Relaxed surfaces of Ti2TaNC2 (P63/mmc)

Miller indices refer to the conventional cell with roughly a = 3.0 Å, c = 15.4 Å. A slab's termination, or an adsorbate's site, needn't be the most stable one. Unless it was free, the lattice is the bulk crystal's, which may come from another functional.

A (10-10) slab (16 C, 8 N, 8 Ta and 16 Ti atoms), relaxed in r2SCAN:
48
Lattice="3.0608 0 0 0 15.1392 0 0 0 28.1537" pbc="T T F"
Ta 0 3.785 7.713
C 1.53 2.377 8.317
C 1.53 5.192 8.317
Ti 0 1.295 9.357
Ti 0 6.275 9.357
Ta 1.53 3.785 10.149
N 1.53 0.043 10.189
N 1.53 7.526 10.189
C 0 2.435 11.037
C 0 5.135 11.037
Ti 0 8.695 11.118
Ti 0 14.013 11.118
C 1.53 9.972 11.768
C 1.53 12.737 11.768
Ti 1.53 1.313 11.929
Ti 1.53 6.257 11.929
Ta 0 11.354 12.576
Ta 0 3.785 12.826
N 0 7.572 12.755
N 0 15.137 12.755
Ti 1.53 8.852 13.641
Ti 1.53 13.856 13.641
C 1.53 2.452 13.716
C 1.53 5.118 13.716
C 0 10.022 14.438
C 0 12.687 14.438
Ti 0 1.283 14.513
Ti 0 6.287 14.513
Ta 1.53 11.354 15.328
N 1.53 0.002 15.399
N 1.53 7.567 15.399
Ta 1.53 3.785 15.578
Ti 0 8.883 16.224
Ti 0 13.826 16.224
C 0 2.402 16.386
C 0 5.167 16.386
Ti 1.53 1.126 17.036
Ti 1.53 6.444 17.036
C 1.53 10.005 17.116
C 1.53 12.704 17.116
N 0 7.613 17.965
Ta 0 11.354 18.005
N 0 15.096 17.965
Ti 1.53 8.864 18.797
Ti 1.53 13.844 18.797
C 0 9.947 19.837
C 0 12.762 19.837
Ta 1.53 11.354 20.441

A (10-11) slab (16 C, 8 N, 8 Ta and 16 Ti atoms), relaxed in r2SCAN with the first 22 atoms held:
48
Lattice="3.0608 0 0 1.5304 15.3695 0 0 0 28.156" pbc="T T F"
C 1.53 9.084 11.768
C 1.53 1.323 12.203
N 3.061 6.542 12.22
C 1.53 11.76 12.237
C 1.53 3.999 12.672
Ti 3.061 0.045 12.877
Ta 3.061 10.27 12.873
Ti 1.53 7.654 13.312
N 3.061 13.998 13.526
Ti 3.061 4.973 13.739
Ta 1.53 2.357 14.178
Ti 1.53 12.581 14.175
C 3.061 8.627 14.379
C 3.061 0.866 14.814
N 1.53 6.085 14.831
C 3.061 11.303 14.848
C 3.061 3.542 15.283
Ta 1.53 9.813 15.484
Ti 3.061 14.958 15.488
Ti 3.061 7.197 15.923
N 1.53 13.541 16.137
Ti 1.53 4.515 16.35
C 1.53 4.771 7.705
Ti 3.061 5.764 8.552
Ta 1.53 3.257 9.029
C 3.061 1.712 9.501
N 1.53 6.982 9.727
C 3.061 4.409 10.087
Ti 1.53 0.491 10.337
Ti 3.061 7.939 10.808
N 1.53 14.433 10.976
Ti 1.53 5.411 11.142
Ta 3.061 2.807 11.589
Ti 3.061 13.135 11.731
Ta 3.061 1.767 16.728
Ti 3.061 12.125 16.754
C 1.53 8.163 16.995
N 3.061 5.627 17.392
C 1.53 0.488 17.487
C 1.53 10.859 17.457
Ti 1.53 14.4 17.94
Ta 3.061 9.354 18.094
Ti 1.53 6.743 18.439
N 3.061 13.105 18.675
Ti 1.53 11.707 19.289
C 3.061 7.652 19.647
C 3.061 10.447 20.126
Ta 1.53 8.949 20.477

A (20-21) slab (32 C, 16 N, 16 Ta and 32 Ti atoms), relaxed in r2SCAN with the first 52 atoms held:
96
Lattice="3.0608 0 0 1.5304 30.3941 0 0 0 29.085" pbc="T T F"
Ta 3.061 3.308 11.733
Ti 3.061 23.593 11.735
Ti 1.53 15.975 11.955
N 3.061 7.078 12.063
Ti 3.061 28.576 12.171
Ta 3.061 10.849 12.393
Ti 1.53 20.958 12.391
C 1.53 1.878 12.494
C 1.53 4.584 12.731
N 3.061 14.619 12.723
C 1.53 24.654 12.714
C 1.53 27.361 12.951
Ti 1.53 8.28 13.055
Ta 3.061 18.389 13.053
Ti 3.061 0.662 13.275
N 3.061 22.16 13.383
Ti 1.53 13.263 13.491
Ti 3.061 5.645 13.711
Ta 3.061 25.93 13.713
C 1.53 16.959 13.815
C 3.061 9.341 14.035
N 3.061 29.701 14.043
C 1.53 19.666 14.052
C 3.061 12.048 14.272
Ta 1.53 3.077 14.373
Ti 1.53 23.362 14.375
Ti 3.061 15.744 14.595
N 1.53 6.847 14.703
Ti 1.53 28.345 14.811
Ta 1.53 10.618 15.033
Ti 3.061 20.727 15.031
C 3.061 1.646 15.135
C 3.061 4.353 15.372
N 1.53 14.388 15.363
C 3.061 24.423 15.355
C 3.061 27.129 15.592
Ti 3.061 8.049 15.695
Ta 1.53 18.158 15.694
Ti 1.53 0.431 15.916
N 1.53 21.929 16.024
Ti 3.061 13.032 16.132
Ti 1.53 5.414 16.352
Ta 1.53 25.699 16.354
C 3.061 16.728 16.455
C 1.53 9.11 16.675
C 3.061 19.435 16.692
N 1.53 29.469 16.684
C 1.53 11.817 16.912
Ta 3.061 2.846 17.014
Ti 3.061 23.13 17.016
Ti 1.53 15.513 17.236
N 3.061 6.616 17.344
C 1.53 4.926 7.704
Ta 3.061 18.84 7.999
Ti 3.061 5.991 8.469
C 1.53 17.373 8.473
C 1.53 20.2 8.717
Ta 1.53 3.532 9.154
Ti 3.061 16.193 9.409
N 1.53 7.297 9.533
C 3.061 2.034 9.757
Ti 3.061 21.215 9.836
C 3.061 4.775 10.11
N 1.53 14.848 10.151
Ta 1.53 18.631 10.409
Ti 3.061 8.343 10.532
Ti 1.53 0.882 10.696
N 1.53 22.448 10.753
Ti 3.061 13.599 11.004
Ti 1.53 5.857 11.085
C 3.061 17.189 11.169
C 1.53 9.558 11.381
C 3.061 19.92 11.401
N 1.53 29.877 11.399
C 1.53 12.291 11.606
Ti 3.061 28.122 17.422
Ti 1.53 20.625 17.532
Ta 3.061 10.39 17.679
C 1.53 1.556 17.836
N 3.061 14.21 17.997
C 1.53 24.187 17.998
C 1.53 26.918 18.228
Ti 1.53 7.816 18.25
Ti 3.061 0.125 18.404
N 3.061 21.7 18.592
Ti 1.53 12.833 18.682
Ta 3.061 25.477 18.99
N 3.061 29.278 19.241
C 3.061 8.831 19.374
C 3.061 11.651 19.616
Ti 1.53 22.902 19.558
Ti 1.53 27.93 19.977
Ta 1.53 10.19 20.094
C 3.061 23.909 20.685
C 3.061 26.743 20.916
Ta 1.53 25.277 21.396

A (10-12) slab (20 C, 10 N, 10 Ta and 20 Ti atoms), relaxed in r2SCAN:
60
Lattice="3.0608 0 0 0 16.0406 0 0 0 27.4089" pbc="T T F"
Ta 0 3.371 7.599
C 1.53 1.862 7.747
Ti 0 8.648 7.775
Ti 0 0.525 8.402
C 1.53 4.517 8.606
C 1.53 9.651 8.594
N 1.53 15.113 8.797
N 0 7.185 8.881
Ti 0 13.724 9.312
C 1.53 12.301 9.531
Ti 0 5.354 9.8
Ta 1.53 2.666 9.946
Ta 0 10.757 9.857
Ti 1.53 7.976 10.082
C 0 1.089 10.347
Ti 1.53 15.79 10.848
C 0 3.681 11.202
N 1.53 6.252 11.218
C 0 8.865 11.203
N 0 14.27 11.219
Ti 1.53 12.759 11.656
C 0 11.402 12.024
Ti 1.53 4.5 12.39
Ta 1.53 9.853 12.425
Ta 0 1.817 12.453
Ti 0 7.169 12.499
C 1.53 0.245 12.867
Ti 0 14.911 13.315
C 1.53 2.807 13.716
N 0 5.392 13.704
C 1.53 7.977 13.693
N 1.53 13.412 13.704
Ti 0 11.913 14.094
C 1.53 10.54 14.542
Ti 0 3.615 14.909
Ta 1.53 0.931 14.984
Ti 1.53 6.284 15.019
Ta 0 8.967 14.956
C 0 15.422 15.385
Ti 1.53 14.066 15.753
C 0 1.919 16.206
N 1.53 4.532 16.191
C 0 7.103 16.207
N 0 12.554 16.19
Ti 1.53 11.035 16.561
C 0 9.695 17.061
Ti 1.53 2.808 17.327
Ta 1.53 8.118 17.463
Ta 0 0.027 17.552
Ti 0 5.43 17.609
C 1.53 14.523 17.878
Ti 0 13.1 18.097
N 0 3.599 18.528
N 1.53 11.712 18.612
C 1.53 1.133 18.815
C 1.53 6.267 18.803
Ti 0 10.259 19.007
Ti 0 2.136 19.634
C 1.53 8.922 19.661
Ta 0 7.413 19.81
